Relaxed structures from a DFT study of C at the Σ3 (111)[1-10] symmetric tilt grain boundary in fcc Ir

They can include metastable forms and reference structures, such as a clean host or a free molecule. Learned potentials proposed many of the starting structures, and made any amorphous part.

A periodic cell (1 C and 144 Ir atoms), relaxed in r2SCAN with the first 12 atoms held:
145
Lattice="8.1564 -4.7091 0 8.1564 4.7091 0 0 0 26.646" pbc="T T T"
Ir 6.118 -3.532 0
Ir 8.836 -3.532 0
Ir 2.04 -1.177 0
Ir 4.758 -1.177 0
Ir 7.477 -1.177 0
Ir 10.196 -1.177 0
Ir 12.914 -1.177 0
Ir 3.399 1.177 0
Ir 6.117 1.177 0
Ir 8.836 1.177 0
Ir 11.555 1.177 0
Ir 7.477 3.532 0
Ir 7.478 -4.317 2.225
Ir 3.399 -1.962 2.224
Ir 6.118 -1.962 2.225
Ir 8.837 -1.963 2.225
Ir 11.557 -1.962 2.225
Ir 2.04 0.392 2.224
Ir 4.758 0.393 2.224
Ir 7.478 0.391 2.224
Ir 10.197 0.39 2.224
Ir 12.916 0.392 2.224
Ir 6.12 2.747 2.224
Ir 8.837 2.745 2.225
Ir 7.472 -2.745 4.426
Ir 10.199 -2.745 4.427
Ir 3.401 -0.394 4.428
Ir 6.118 -0.391 4.431
Ir 8.836 -0.39 4.428
Ir 11.554 -0.391 4.431
Ir 14.271 -0.394 4.428
Ir 4.758 1.961 4.431
Ir 7.475 1.962 4.431
Ir 10.197 1.962 4.431
Ir 12.913 1.961 4.431
Ir 8.836 4.313 4.427
Ir 6.112 -3.528 6.647
Ir 8.836 -3.532 6.615
Ir 7.47 -1.175 6.647
Ir 10.202 -1.175 6.646
Ir 3.404 1.182 6.647
Ir 7.478 3.525 6.646
Ir 10.194 3.525 6.647
Ir 4.758 -1.177 6.651
Ir 12.915 -1.178 6.652
Ir 6.117 1.177 6.651
Ir 8.836 1.177 6.652
Ir 11.555 1.178 6.651
Ir 8.836 -1.876 8.822
Ir 2.116 0.348 8.822
Ir 15.559 0.349 8.822
Ir 6.089 -1.946 8.871
Ir 11.584 -1.946 8.872
Ir 4.767 0.4 8.887
Ir 7.467 0.396 8.886
Ir 10.207 0.395 8.887
Ir 12.906 0.399 8.886
Ir 6.121 2.735 8.887
Ir 8.837 2.713 8.872
Ir 11.553 2.735 8.887
C 8.838 -3.533 10.001
Ir 3.429 -0.41 11.117
Ir 6.121 -0.381 11.102
Ir 8.837 -0.36 11.116
Ir 11.554 -0.381 11.101
Ir 14.246 -0.41 11.116
Ir 4.769 1.953 11.102
Ir 7.466 1.957 11.102
Ir 10.209 1.957 11.102
Ir 12.906 1.953 11.102
Ir 7.402 -2.704 11.168
Ir 10.273 -2.704 11.169
Ir 8.838 4.228 11.169
Ir 4.761 -1.179 13.343
Ir 12.917 -1.179 13.342
Ir 6.12 1.175 13.345
Ir 8.839 1.175 13.342
Ir 11.558 1.176 13.344
Ir 8.839 -3.534 13.383
Ir 2.047 -1.182 13.352
Ir 7.48 -1.174 13.352
Ir 10.197 -1.174 13.353
Ir 3.405 1.173 13.352
Ir 14.272 1.172 13.352
Ir 7.474 3.529 13.353
Ir 7.476 -2.747 15.578
Ir 10.201 -2.747 15.578
Ir 3.401 -0.394 15.573
Ir 6.121 -0.393 15.571
Ir 8.838 -0.393 15.574
Ir 11.556 -0.393 15.571
Ir 14.275 -0.395 15.574
Ir 4.761 1.959 15.572
Ir 7.477 1.961 15.571
Ir 10.199 1.961 15.572
Ir 12.916 1.959 15.571
Ir 8.838 4.311 15.578
Ir 6.117 -1.962 17.779
Ir 8.837 -1.962 17.779
Ir 11.558 -1.963 17.779
Ir 2.043 0.39 17.779
Ir 4.761 0.391 17.78
Ir 7.477 0.393 17.78
Ir 10.198 0.393 17.78
Ir 12.914 0.391 17.78
Ir 15.633 0.391 17.779
Ir 6.118 2.744 17.78
Ir 8.838 2.744 17.779
Ir 11.557 2.744 17.78
Ir 6.119 -3.533 19.998
Ir 8.838 -3.533 19.997
Ir 2.04 -1.178 19.998
Ir 4.759 -1.178 19.998
Ir 7.478 -1.179 19.998
Ir 10.197 -1.179 19.998
Ir 12.916 -1.178 19.998
Ir 3.399 1.177 19.998
Ir 6.119 1.176 19.998
Ir 8.838 1.176 19.998
Ir 11.556 1.176 19.998
Ir 7.479 3.531 19.998
Ir 4.758 -2.748 22.216
Ir 7.478 -2.748 22.217
Ir 10.196 -2.748 22.216
Ir 0.68 -0.393 22.216
Ir 3.399 -0.393 22.216
Ir 6.118 -0.393 22.216
Ir 8.837 -0.393 22.217
Ir 11.556 -0.393 22.217
Ir 14.275 -0.393 22.217
Ir 4.759 1.962 22.217
Ir 7.477 1.961 22.217
Ir 10.196 1.962 22.217
Ir 7.477 -4.317 24.422
Ir 3.398 -1.962 24.421
Ir 6.117 -1.962 24.422
Ir 8.836 -1.962 24.422
Ir 11.555 -1.962 24.422
Ir 2.039 0.393 24.422
Ir 4.758 0.393 24.421
Ir 7.476 0.393 24.422
Ir 10.195 0.392 24.421
Ir 12.914 0.392 24.422
Ir 6.117 2.747 24.421
Ir 8.836 2.747 24.422

A periodic cell (1 C and 144 Ir atoms), relaxed in r2SCAN with the first 12 atoms held:
145
Lattice="8.1564 -4.7091 0 8.1564 4.7091 0 0 0 26.646" pbc="T T T"
Ir 6.118 -3.532 0
Ir 8.836 -3.532 0
Ir 2.04 -1.177 0
Ir 4.758 -1.177 0
Ir 7.477 -1.177 0
Ir 10.196 -1.177 0
Ir 12.914 -1.177 0
Ir 3.399 1.177 0
Ir 6.117 1.177 0
Ir 8.836 1.177 0
Ir 11.555 1.177 0
Ir 7.477 3.532 0
Ir 7.479 -4.317 2.223
Ir 3.399 -1.963 2.223
Ir 6.119 -1.963 2.223
Ir 8.837 -1.964 2.223
Ir 11.556 -1.963 2.223
Ir 2.041 0.392 2.224
Ir 4.759 0.392 2.223
Ir 7.478 0.392 2.225
Ir 10.197 0.391 2.224
Ir 12.916 0.392 2.225
Ir 6.119 2.747 2.224
Ir 8.838 2.746 2.223
Ir 4.757 -2.747 4.426
Ir 7.477 -2.747 4.428
Ir 10.196 -2.747 4.428
Ir 0.68 -0.393 4.428
Ir 3.398 -0.392 4.428
Ir 6.116 -0.391 4.426
Ir 8.836 -0.394 4.426
Ir 11.556 -0.394 4.426
Ir 14.275 -0.391 4.426
Ir 4.759 1.962 4.428
Ir 7.479 1.963 4.426
Ir 10.196 1.961 4.428
Ir 8.833 -3.53 6.643
Ir 4.761 -1.179 6.643
Ir 7.479 -1.176 6.648
Ir 10.197 -1.176 6.643
Ir 12.915 -1.176 6.648
Ir 3.404 1.179 6.644
Ir 6.12 1.175 6.648
Ir 8.835 1.176 6.648
Ir 11.558 1.176 6.648
Ir 14.274 1.175 6.648
Ir 7.476 3.531 6.643
Ir 10.197 3.527 6.644
Ir 2.04 0.392 8.831
Ir 7.471 -4.311 8.861
Ir 6.115 -1.961 8.865
Ir 8.828 -1.96 8.861
Ir 11.566 -1.961 8.861
Ir 4.766 0.399 8.862
Ir 7.478 0.391 8.865
Ir 10.197 0.388 8.865
Ir 12.916 0.392 8.865
Ir 6.122 2.748 8.865
Ir 8.84 2.737 8.861
Ir 11.554 2.737 8.862
Ir 10.196 -2.658 11.02
Ir 3.478 -0.438 11.021
Ir 8.76 4.272 11.02
Ir 7.448 -2.73 11.075
Ir 6.129 -0.384 11.086
Ir 8.825 -0.389 11.086
Ir 11.569 -0.389 11.086
Ir 14.265 -0.384 11.086
Ir 7.48 1.948 11.086
Ir 10.197 1.927 11.076
Ir 12.913 1.948 11.086
Ir 4.789 1.979 11.076
C 2.04 0.392 12.183
Ir 4.787 -1.194 13.34
Ir 7.484 -1.175 13.333
Ir 12.914 -1.175 13.333
Ir 10.199 -1.15 13.339
Ir 6.123 1.17 13.333
Ir 8.834 1.176 13.333
Ir 11.564 1.177 13.333
Ir 14.275 1.17 13.333
Ir 7.455 3.515 13.339
Ir 8.763 -3.49 13.38
Ir 3.478 1.218 13.381
Ir 10.2 3.443 13.381
Ir 7.466 -2.741 15.598
Ir 10.197 -2.742 15.585
Ir 3.405 -0.396 15.586
Ir 6.12 -0.391 15.572
Ir 8.836 -0.394 15.572
Ir 11.559 -0.394 15.571
Ir 14.275 -0.392 15.572
Ir 10.197 1.946 15.598
Ir 4.773 1.969 15.598
Ir 7.48 1.96 15.571
Ir 12.915 1.959 15.572
Ir 8.833 4.313 15.585
Ir 7.476 -4.317 17.78
Ir 6.113 -1.96 17.791
Ir 8.836 -1.962 17.78
Ir 11.558 -1.962 17.779
Ir 2.04 0.392 17.781
Ir 4.761 0.392 17.78
Ir 7.478 0.392 17.781
Ir 10.197 0.385 17.791
Ir 12.915 0.392 17.781
Ir 6.125 2.749 17.791
Ir 8.838 2.745 17.779
Ir 11.557 2.745 17.78
Ir 6.119 -3.533 20.002
Ir 8.838 -3.533 19.999
Ir 2.041 -1.178 19.999
Ir 4.759 -1.178 20
Ir 7.478 -1.178 20.002
Ir 10.197 -1.179 20
Ir 12.916 -1.178 20.001
Ir 3.4 1.176 19.999
Ir 6.12 1.176 20.001
Ir 8.838 1.176 20.001
Ir 11.557 1.176 20.001
Ir 7.479 3.531 20
Ir 4.758 -2.747 22.219
Ir 7.477 -2.747 22.218
Ir 10.197 -2.748 22.217
Ir 0.681 -0.393 22.217
Ir 3.399 -0.393 22.217
Ir 6.117 -0.392 22.219
Ir 8.837 -0.394 22.22
Ir 11.556 -0.393 22.22
Ir 14.275 -0.392 22.22
Ir 4.759 1.962 22.218
Ir 7.478 1.962 22.22
Ir 10.196 1.962 22.218
Ir 7.477 -4.317 24.422
Ir 3.398 -1.962 24.422
Ir 6.117 -1.962 24.423
Ir 8.836 -1.962 24.422
Ir 11.554 -1.962 24.422
Ir 2.039 0.393 24.425
Ir 4.757 0.393 24.422
Ir 7.476 0.393 24.423
Ir 10.195 0.392 24.423
Ir 12.914 0.392 24.423
Ir 6.117 2.747 24.423
Ir 8.836 2.748 24.422

A periodic cell (1 C and 144 Ir atoms), relaxed in r2SCAN with the first 12 atoms held:
145
Lattice="8.1564 -4.7091 0 8.1564 4.7091 0 0 0 26.646" pbc="T T T"
Ir 6.118 -3.532 0
Ir 8.836 -3.532 0
Ir 2.04 -1.177 0
Ir 4.758 -1.177 0
Ir 7.477 -1.177 0
Ir 10.196 -1.177 0
Ir 12.914 -1.177 0
Ir 3.399 1.177 0
Ir 6.117 1.177 0
Ir 8.836 1.177 0
Ir 11.555 1.177 0
Ir 7.477 3.532 0
Ir 7.479 -4.316 2.22
Ir 3.399 -1.964 2.221
Ir 6.118 -1.962 2.221
Ir 8.837 -1.963 2.22
Ir 11.556 -1.963 2.221
Ir 2.04 0.393 2.221
Ir 4.757 0.393 2.219
Ir 7.477 0.392 2.221
Ir 10.196 0.39 2.22
Ir 12.916 0.392 2.221
Ir 6.119 2.747 2.221
Ir 8.837 2.746 2.221
Ir 4.758 -2.747 4.424
Ir 7.475 -2.746 4.423
Ir 10.196 -2.747 4.423
Ir 3.399 -0.395 4.423
Ir 6.112 -0.389 4.417
Ir 8.835 -0.391 4.423
Ir 11.557 -0.391 4.423
Ir 14.279 -0.389 4.417
Ir 4.761 1.963 4.423
Ir 7.477 1.962 4.424
Ir 10.196 1.956 4.417
Ir 8.836 4.314 4.423
Ir 8.834 -3.534 6.635
Ir 4.762 -1.178 6.645
Ir 7.467 -1.171 6.622
Ir 10.197 -1.174 6.635
Ir 12.926 -1.171 6.622
Ir 3.403 1.175 6.634
Ir 6.12 1.175 6.645
Ir 8.839 1.178 6.645
Ir 11.555 1.179 6.646
Ir 14.274 1.175 6.645
Ir 7.476 3.531 6.646
Ir 10.197 3.519 6.622
Ir 8.789 -1.935 8.806
Ir 11.604 -1.934 8.805
Ir 2.04 0.336 8.805
Ir 7.48 -4.316 8.874
Ir 6.113 -1.962 8.865
Ir 4.756 0.394 8.874
Ir 7.475 0.397 8.865
Ir 10.197 0.389 8.874
Ir 12.918 0.397 8.865
Ir 6.125 2.746 8.866
Ir 8.834 2.742 8.865
Ir 11.56 2.742 8.866
Ir 10.197 -2.747 10.786
Ir 4.759 -2.748 11.078
Ir 7.478 -2.747 11.08
Ir 3.399 -0.394 11.08
Ir 6.12 -0.394 11.087
Ir 8.836 -0.393 11.08
Ir 11.558 -0.392 11.078
Ir 14.274 -0.394 11.088
Ir 4.76 1.962 11.08
Ir 7.478 1.962 11.078
Ir 10.197 1.963 11.088
Ir 8.838 4.315 11.078
C 10.2 -2.749 12.653
Ir 4.772 -1.21 13.322
Ir 7.476 -1.177 13.329
Ir 12.921 -1.177 13.329
Ir 6.153 1.182 13.322
Ir 8.818 1.201 13.321
Ir 11.58 1.201 13.322
Ir 14.244 1.182 13.321
Ir 7.469 3.499 13.322
Ir 10.198 3.526 13.329
Ir 8.694 -3.619 13.457
Ir 10.2 -1.01 13.457
Ir 3.548 1.091 13.457
Ir 4.761 -2.748 15.583
Ir 7.465 -2.738 15.603
Ir 10.198 -2.748 15.617
Ir 3.398 -0.413 15.604
Ir 6.12 -0.394 15.576
Ir 8.823 -0.387 15.603
Ir 11.576 -0.386 15.603
Ir 14.276 -0.394 15.577
Ir 4.776 1.973 15.604
Ir 7.479 1.961 15.583
Ir 10.198 1.961 15.577
Ir 8.841 4.296 15.603
Ir 6.113 -1.961 17.794
Ir 8.833 -1.96 17.792
Ir 11.562 -1.96 17.792
Ir 2.041 0.386 17.792
Ir 4.763 0.39 17.793
Ir 7.474 0.396 17.794
Ir 10.197 0.395 17.792
Ir 12.921 0.396 17.795
Ir 15.632 0.39 17.792
Ir 6.125 2.748 17.795
Ir 8.837 2.74 17.795
Ir 11.559 2.74 17.795
Ir 6.122 -3.531 20.011
Ir 8.838 -3.533 20.005
Ir 2.041 -1.179 20.008
Ir 4.757 -1.178 20.011
Ir 7.478 -1.178 20.008
Ir 10.197 -1.178 20.005
Ir 12.917 -1.178 20.008
Ir 3.401 1.177 20.005
Ir 6.118 1.179 20.011
Ir 8.838 1.173 20.011
Ir 11.558 1.173 20.012
Ir 7.482 3.532 20.012
Ir 4.76 -2.748 22.226
Ir 7.479 -2.747 22.224
Ir 10.197 -2.748 22.22
Ir 0.682 -0.393 22.224
Ir 3.399 -0.393 22.223
Ir 6.118 -0.392 22.225
Ir 8.837 -0.394 22.224
Ir 11.557 -0.393 22.224
Ir 14.276 -0.393 22.225
Ir 4.759 1.962 22.223
Ir 7.478 1.961 22.226
Ir 10.197 1.961 22.225
Ir 7.478 -4.316 24.425
Ir 3.398 -1.962 24.426
Ir 6.117 -1.962 24.426
Ir 8.836 -1.962 24.424
Ir 11.555 -1.962 24.425
Ir 2.039 0.393 24.425
Ir 4.757 0.393 24.425
Ir 7.477 0.393 24.426
Ir 10.196 0.391 24.425
Ir 12.915 0.393 24.426
Ir 6.118 2.748 24.426
Ir 8.836 2.747 24.426

A periodic cell (1 C and 144 Ir atoms), relaxed in r2SCAN with the first 12 atoms held:
145
Lattice="8.1564 -4.7091 0 8.1564 4.7091 0 0 0 26.646" pbc="T T T"
Ir 6.118 -3.532 0
Ir 8.836 -3.532 0
Ir 2.04 -1.177 0
Ir 4.758 -1.177 0
Ir 7.477 -1.177 0
Ir 10.196 -1.177 0
Ir 12.914 -1.177 0
Ir 3.399 1.177 0
Ir 6.117 1.177 0
Ir 8.836 1.177 0
Ir 11.555 1.177 0
Ir 7.477 3.532 0
Ir 7.478 -4.317 2.222
Ir 3.399 -1.963 2.223
Ir 6.118 -1.962 2.222
Ir 8.837 -1.964 2.221
Ir 11.556 -1.962 2.222
Ir 2.038 0.393 2.221
Ir 4.759 0.393 2.223
Ir 7.477 0.392 2.222
Ir 10.196 0.392 2.222
Ir 12.915 0.392 2.222
Ir 6.118 2.747 2.222
Ir 8.836 2.746 2.222
Ir 4.757 -2.746 4.426
Ir 7.476 -2.747 4.425
Ir 10.194 -2.747 4.425
Ir 0.679 -0.391 4.425
Ir 3.394 -0.39 4.421
Ir 6.116 -0.393 4.426
Ir 8.835 -0.396 4.421
Ir 11.554 -0.392 4.426
Ir 14.276 -0.39 4.421
Ir 4.757 1.963 4.426
Ir 7.476 1.963 4.426
Ir 10.194 1.963 4.426
Ir 6.114 -3.53 6.642
Ir 8.835 -3.532 6.649
Ir 4.748 -1.172 6.632
Ir 7.473 -1.175 6.642
Ir 10.198 -1.176 6.642
Ir 12.923 -1.172 6.633
Ir 3.401 1.18 6.642
Ir 6.116 1.178 6.647
Ir 8.836 1.167 6.633
Ir 11.554 1.177 6.647
Ir 7.477 3.528 6.642
Ir 10.194 3.528 6.642
Ir 6.091 -1.948 8.826
Ir 11.58 -1.947 8.827
Ir 8.835 2.717 8.827
Ir 8.836 -1.958 8.857
Ir 2.042 0.39 8.857
Ir 4.752 0.396 8.869
Ir 7.474 0.386 8.868
Ir 10.196 0.387 8.868
Ir 12.918 0.397 8.868
Ir 15.629 0.39 8.857
Ir 6.122 2.749 8.868
Ir 11.549 2.749 8.869
Ir 7.298 -2.644 11.013
Ir 10.372 -2.644 11.015
Ir 8.835 4.112 11.015
Ir 3.402 -0.395 11.091
Ir 6.094 -0.363 11.088
Ir 8.835 -0.387 11.092
Ir 11.577 -0.364 11.088
Ir 14.268 -0.395 11.092
Ir 7.462 1.928 11.088
Ir 10.209 1.928 11.089
Ir 4.794 1.967 11.089
Ir 12.877 1.967 11.088
C 8.833 -3.53 11.701
Ir 4.754 -1.176 13.334
Ir 7.476 -1.176 13.34
Ir 10.2 -1.176 13.341
Ir 12.92 -1.175 13.333
Ir 3.402 1.176 13.34
Ir 6.118 1.176 13.327
Ir 8.837 1.171 13.333
Ir 11.556 1.176 13.327
Ir 14.272 1.177 13.34
Ir 7.477 3.527 13.341
Ir 10.198 3.529 13.34
Ir 8.837 -3.533 13.602
Ir 7.44 -2.727 15.622
Ir 10.231 -2.727 15.622
Ir 3.397 -0.392 15.57
Ir 6.117 -0.389 15.574
Ir 8.836 -0.395 15.569
Ir 11.554 -0.389 15.574
Ir 14.276 -0.392 15.569
Ir 4.761 1.959 15.574
Ir 7.472 1.96 15.574
Ir 10.199 1.96 15.574
Ir 12.91 1.959 15.574
Ir 8.836 4.275 15.622
Ir 3.399 -1.963 17.782
Ir 6.105 -1.956 17.801
Ir 8.835 -1.958 17.789
Ir 11.566 -1.956 17.801
Ir 2.043 0.39 17.789
Ir 4.758 0.391 17.782
Ir 7.476 0.394 17.782
Ir 10.194 0.394 17.782
Ir 12.912 0.392 17.782
Ir 15.628 0.39 17.789
Ir 6.115 2.746 17.782
Ir 8.835 2.733 17.801
Ir 6.116 -3.531 20.004
Ir 8.836 -3.532 20.003
Ir 4.753 -1.175 20.008
Ir 7.475 -1.178 20.004
Ir 10.197 -1.177 20.003
Ir 12.919 -1.175 20.009
Ir 3.4 1.178 20.004
Ir 6.118 1.177 20.003
Ir 8.836 1.171 20.009
Ir 11.555 1.176 20.003
Ir 7.477 3.53 20.003
Ir 10.195 3.53 20.004
Ir 4.756 -2.747 22.221
Ir 7.476 -2.747 22.22
Ir 10.195 -2.747 22.22
Ir 0.679 -0.393 22.22
Ir 3.397 -0.392 22.222
Ir 6.116 -0.392 22.221
Ir 8.836 -0.393 22.222
Ir 11.555 -0.392 22.222
Ir 14.274 -0.392 22.222
Ir 4.758 1.963 22.221
Ir 7.476 1.961 22.222
Ir 10.195 1.961 22.221
Ir 7.476 -4.316 24.424
Ir 3.397 -1.962 24.424
Ir 6.116 -1.962 24.423
Ir 8.835 -1.962 24.424
Ir 11.554 -1.962 24.424
Ir 2.037 0.394 24.424
Ir 4.756 0.393 24.424
Ir 7.476 0.393 24.425
Ir 10.194 0.393 24.425
Ir 12.914 0.393 24.424
Ir 6.116 2.748 24.425
Ir 8.835 2.748 24.424

A periodic cell (1 C and 144 Ir atoms), relaxed in r2SCAN with the first 12 atoms held:
145
Lattice="8.1564 -4.7091 0 8.1564 4.7091 0 0 0 26.646" pbc="T T T"
Ir 6.118 -3.532 0
Ir 8.836 -3.532 0
Ir 2.04 -1.177 0
Ir 4.758 -1.177 0
Ir 7.477 -1.177 0
Ir 10.196 -1.177 0
Ir 12.914 -1.177 0
Ir 3.399 1.177 0
Ir 6.117 1.177 0
Ir 8.836 1.177 0
Ir 11.555 1.177 0
Ir 7.477 3.532 0
Ir 7.477 -4.317 2.223
Ir 6.114 -1.96 2.217
Ir 8.836 -1.962 2.223
Ir 11.557 -1.962 2.223
Ir 2.04 0.392 2.223
Ir 4.761 0.393 2.224
Ir 7.478 0.392 2.225
Ir 10.196 0.387 2.218
Ir 12.916 0.392 2.225
Ir 6.123 2.749 2.218
Ir 8.837 2.745 2.223
Ir 11.556 2.744 2.223
Ir 4.76 -2.747 4.431
Ir 7.468 -2.742 4.414
Ir 10.196 -2.744 4.423
Ir 3.401 -0.394 4.423
Ir 6.119 -0.394 4.431
Ir 8.837 -0.391 4.431
Ir 11.554 -0.39 4.431
Ir 14.273 -0.394 4.431
Ir 4.766 1.967 4.415
Ir 7.475 1.962 4.431
Ir 10.196 1.953 4.415
Ir 8.834 4.315 4.423
Ir 8.803 -3.512 6.61
Ir 3.433 1.197 6.61
Ir 10.196 3.492 6.61
Ir 4.759 -1.178 6.657
Ir 7.478 -1.174 6.652
Ir 10.196 -1.176 6.656
Ir 12.915 -1.174 6.653
Ir 6.122 1.174 6.652
Ir 8.833 1.175 6.653
Ir 11.56 1.175 6.652
Ir 14.271 1.175 6.652
Ir 7.476 3.531 6.656
Ir 2.04 0.392 8.63
Ir 6.123 -1.965 8.884
Ir 8.834 -1.956 8.878
Ir 11.561 -1.956 8.877
Ir 4.768 0.391 8.878
Ir 7.479 0.391 8.887
Ir 10.197 0.396 8.884
Ir 12.916 0.391 8.887
Ir 15.627 0.392 8.878
Ir 6.115 2.744 8.884
Ir 8.834 2.739 8.877
Ir 11.561 2.739 8.878
C 2.046 0.389 10.521
Ir 7.472 -2.744 11.105
Ir 6.159 -0.398 11.101
Ir 8.823 -0.359 11.101
Ir 11.573 -0.36 11.101
Ir 14.238 -0.398 11.101
Ir 7.458 1.93 11.101
Ir 12.94 1.929 11.101
Ir 4.768 1.965 11.104
Ir 10.198 1.952 11.104
Ir 10.198 -2.54 11.194
Ir 3.584 -0.499 11.196
Ir 8.658 4.211 11.194
Ir 7.486 -1.178 13.348
Ir 12.913 -1.179 13.347
Ir 6.12 1.169 13.348
Ir 8.837 1.179 13.347
Ir 11.563 1.179 13.348
Ir 14.28 1.169 13.348
Ir 8.834 -3.531 13.365
Ir 4.79 -1.195 13.392
Ir 10.2 -1.148 13.391
Ir 3.408 1.178 13.364
Ir 7.454 3.514 13.391
Ir 10.2 3.524 13.364
Ir 7.48 -2.749 15.58
Ir 10.198 -2.747 15.58
Ir 3.402 -0.395 15.58
Ir 6.125 -0.392 15.588
Ir 8.835 -0.39 15.588
Ir 11.562 -0.391 15.587
Ir 14.272 -0.392 15.588
Ir 4.761 1.961 15.58
Ir 7.479 1.956 15.587
Ir 10.199 1.96 15.58
Ir 12.918 1.956 15.588
Ir 8.838 4.314 15.58
Ir 3.402 -1.965 17.785
Ir 6.121 -1.964 17.785
Ir 8.838 -1.962 17.786
Ir 11.558 -1.962 17.785
Ir 2.041 0.391 17.784
Ir 4.762 0.391 17.786
Ir 7.479 0.392 17.795
Ir 10.198 0.394 17.785
Ir 12.916 0.391 17.795
Ir 15.634 0.391 17.785
Ir 6.117 2.745 17.785
Ir 8.838 2.745 17.785
Ir 6.121 -3.533 20.005
Ir 8.839 -3.533 20.002
Ir 2.041 -1.178 20.002
Ir 4.759 -1.178 20.003
Ir 7.479 -1.179 20.005
Ir 10.198 -1.18 20.003
Ir 12.917 -1.18 20.005
Ir 3.4 1.176 20.002
Ir 6.119 1.177 20.005
Ir 8.839 1.177 20.005
Ir 11.556 1.176 20.005
Ir 7.48 3.531 20.003
Ir 4.759 -2.747 22.221
Ir 7.479 -2.748 22.22
Ir 10.197 -2.748 22.221
Ir 0.681 -0.393 22.221
Ir 3.4 -0.393 22.221
Ir 6.118 -0.393 22.221
Ir 8.838 -0.393 22.221
Ir 11.556 -0.393 22.221
Ir 14.275 -0.393 22.221
Ir 4.758 1.961 22.221
Ir 7.478 1.961 22.221
Ir 10.196 1.962 22.221
Ir 7.477 -4.317 24.424
Ir 3.398 -1.962 24.424
Ir 6.117 -1.962 24.423
Ir 8.836 -1.962 24.424
Ir 11.555 -1.962 24.424
Ir 2.039 0.393 24.424
Ir 4.758 0.393 24.424
Ir 7.476 0.393 24.424
Ir 10.196 0.393 24.423
Ir 12.914 0.393 24.424
Ir 6.117 2.747 24.423
Ir 8.836 2.747 24.424

A periodic cell (1 C and 143 Ir atoms), relaxed in r2SCAN with the first 12 atoms held:
144
Lattice="8.1564 -4.7091 0 8.1564 4.7091 0 0 0 26.646" pbc="T T T"
Ir 6.118 -3.532 0
Ir 8.836 -3.532 0
Ir 2.04 -1.177 0
Ir 4.758 -1.177 0
Ir 7.477 -1.177 0
Ir 10.196 -1.177 0
Ir 12.914 -1.177 0
Ir 3.399 1.177 0
Ir 6.117 1.177 0
Ir 8.836 1.177 0
Ir 11.555 1.177 0
Ir 7.477 3.532 0
Ir 3.399 -1.963 2.227
Ir 6.118 -1.963 2.23
Ir 8.838 -1.964 2.229
Ir 11.556 -1.963 2.23
Ir 2.039 0.393 2.229
Ir 4.76 0.391 2.231
Ir 7.478 0.391 2.228
Ir 10.197 0.392 2.23
Ir 12.917 0.392 2.228
Ir 15.633 0.391 2.229
Ir 6.12 2.748 2.228
Ir 8.837 2.746 2.229
Ir 7.472 -2.747 4.432
Ir 10.2 -2.744 4.437
Ir 3.401 -0.394 4.434
Ir 6.119 -0.393 4.442
Ir 8.836 -0.39 4.434
Ir 11.553 -0.39 4.437
Ir 14.264 -0.398 4.445
Ir 4.758 1.959 4.437
Ir 7.474 1.961 4.438
Ir 10.196 1.964 4.442
Ir 12.911 1.96 4.438
Ir 8.834 4.313 4.431
Ir 8.839 -3.531 6.624
Ir 10.191 3.523 6.65
Ir 6.12 -3.526 6.661
Ir 4.754 -1.177 6.661
Ir 7.469 -1.178 6.651
Ir 10.196 -1.18 6.665
Ir 12.914 -1.179 6.661
Ir 3.397 1.177 6.665
Ir 6.115 1.179 6.661
Ir 8.837 1.172 6.662
Ir 11.556 1.173 6.661
Ir 7.486 3.53 6.659
Ir 6.091 -1.942 8.877
Ir 8.867 -1.887 8.867
Ir 11.579 -1.95 8.897
Ir 2.122 0.377 8.865
Ir 4.766 0.412 8.913
Ir 7.472 0.386 8.894
Ir 10.217 0.386 8.914
Ir 12.913 0.397 8.897
Ir 15.584 0.362 8.852
Ir 6.123 2.742 8.897
Ir 8.842 2.712 8.878
Ir 11.549 2.744 8.894
C 8.884 -3.509 10.028
Ir 3.415 -0.373 11.126
Ir 6.115 -0.402 11.106
Ir 8.864 -0.391 11.125
Ir 11.525 -0.438 11.107
Ir 14.236 -0.416 11.113
Ir 12.9 1.949 11.098
Ir 4.707 1.955 11.107
Ir 7.461 1.953 11.098
Ir 10.189 1.961 11.106
Ir 7.467 -2.704 11.166
Ir 8.871 4.282 11.167
Ir 2.053 -1.169 13.332
Ir 4.763 -1.175 13.334
Ir 7.494 -1.175 13.332
Ir 10.199 -1.205 13.302
Ir 12.9 -1.188 13.316
Ir 3.38 1.19 13.301
Ir 6.115 1.172 13.331
Ir 8.842 1.176 13.334
Ir 11.553 1.173 13.331
Ir 14.278 1.173 13.328
Ir 7.478 3.533 13.329
Ir 8.857 -3.523 13.357
Ir 10.203 -2.745 15.528
Ir 7.479 -2.746 15.563
Ir 0.684 -0.395 15.562
Ir 3.405 -0.39 15.558
Ir 6.122 -0.392 15.558
Ir 8.843 -0.391 15.557
Ir 11.558 -0.394 15.552
Ir 14.277 -0.393 15.556
Ir 4.759 1.962 15.553
Ir 7.477 1.965 15.555
Ir 10.2 1.962 15.558
Ir 12.917 1.958 15.555
Ir 7.479 -4.316 17.767
Ir 3.401 -1.961 17.761
Ir 6.12 -1.962 17.762
Ir 8.841 -1.962 17.765
Ir 11.556 -1.963 17.765
Ir 2.042 0.395 17.765
Ir 4.759 0.394 17.768
Ir 7.48 0.392 17.761
Ir 10.198 0.392 17.769
Ir 12.913 0.39 17.763
Ir 6.115 2.745 17.762
Ir 8.839 2.748 17.762
Ir 6.119 -3.533 19.986
Ir 8.837 -3.533 19.987
Ir 2.04 -1.178 19.986
Ir 4.76 -1.178 19.987
Ir 7.479 -1.179 19.986
Ir 10.197 -1.178 19.988
Ir 12.917 -1.177 19.988
Ir 3.4 1.177 19.988
Ir 6.12 1.177 19.986
Ir 8.838 1.177 19.988
Ir 11.558 1.177 19.986
Ir 7.478 3.53 19.985
Ir 4.759 -2.748 22.208
Ir 7.479 -2.747 22.21
Ir 10.197 -2.747 22.209
Ir 0.681 -0.393 22.21
Ir 3.399 -0.392 22.21
Ir 6.119 -0.393 22.207
Ir 8.838 -0.394 22.21
Ir 11.556 -0.392 22.211
Ir 14.274 -0.393 22.207
Ir 4.759 1.962 22.21
Ir 7.478 1.962 22.208
Ir 10.197 1.963 22.207
Ir 7.477 -4.317 24.417
Ir 3.398 -1.962 24.417
Ir 6.117 -1.961 24.417
Ir 8.836 -1.962 24.418
Ir 11.555 -1.962 24.417
Ir 2.039 0.393 24.418
Ir 4.758 0.393 24.417
Ir 7.476 0.393 24.417
Ir 10.196 0.393 24.417
Ir 12.915 0.394 24.417
Ir 6.118 2.748 24.417
Ir 8.836 2.747 24.417
